Relaxed surfaces of GaNb3S6 (P6322)

Miller indices refer to the conventional cell with roughly a = 5.8 Å, c = 12.4 Å. A slab's termination, or an adsorbate's site, needn't be the most stable one. Unless it was free, the lattice is the bulk crystal's, which may come from another functional.

A (0001) slab (4 Ga, 12 Nb and 24 S atoms), relaxed in r2SCAN:
40
Lattice="5.831 0 0 0 10.0997 0 0 0 27.0395" pbc="T T F"
Ga 0.02 6.734 7.196
S 3.882 0.005 8.942
S 0.963 1.683 8.945
S 3.882 3.36 8.942
S 0.98 5.049 8.938
S 3.897 6.73 8.934
S 0.974 8.422 8.938
Nb 5.815 0.002 10.478
Nb 2.906 1.683 10.473
Nb 5.815 3.36 10.458
Nb 2.932 5.048 10.482
Nb 0.008 6.733 10.505
Nb 2.932 8.423 10.462
S 3.899 0.028 12.041
S 0.98 1.658 12.037
S 3.854 3.364 12.042
S 0.995 5.07 12.038
S 3.903 6.705 12.045
S 0.947 8.424 12.038
Ga 0.008 3.366 13.518
Ga 2.908 8.416 13.522
S 1.921 0.02 15.001
S 4.843 1.655 14.995
S 1.969 3.374 15.001
S 4.848 5.078 14.998
S 1.936 6.708 15.003
S 4.892 8.414 14.998
Nb 2.908 1.683 16.535
Nb 5.814 3.373 16.577
Nb 2.931 5.052 16.561
Nb 0.01 6.733 16.567
Nb 2.932 8.41 16.581
Nb 5.814 10.098 16.557
S 4.849 1.68 18.106
S 1.941 3.372 18.102
S 4.864 5.054 18.098
S 1.952 6.733 18.094
S 4.865 8.41 18.098
S 1.936 10.098 18.102
Ga 2.896 1.684 19.844

A (0001) slab (2 Ga, 6 Nb and 12 S atoms), relaxed in r2SCAN with the first 10 atoms held:
20
Lattice="5.831 0 0 -2.9155 5.0498 0 0 0 25.5376" pbc="T T F"
Nb 0 3.367 10.425
Nb 0 0 10.455
Nb 2.916 1.683 10.485
S 3.901 0.013 12.018
S 0.976 1.665 12.018
S 3.869 3.372 12.018
Ga 0 3.367 13.52
S 1.93 0.013 15.022
S 4.855 1.665 15.022
S 1.962 3.372 15.022
Ga 2.916 1.683 7.189
S 3.891 0.003 8.903
S 0.972 1.678 8.903
S 3.883 3.369 8.903
Nb 0 0 16.583
Nb 2.916 1.683 16.577
Nb 0 3.367 16.618
S 1.942 0.005 18.112
S 4.855 1.68 18.112
S 1.949 3.365 18.112
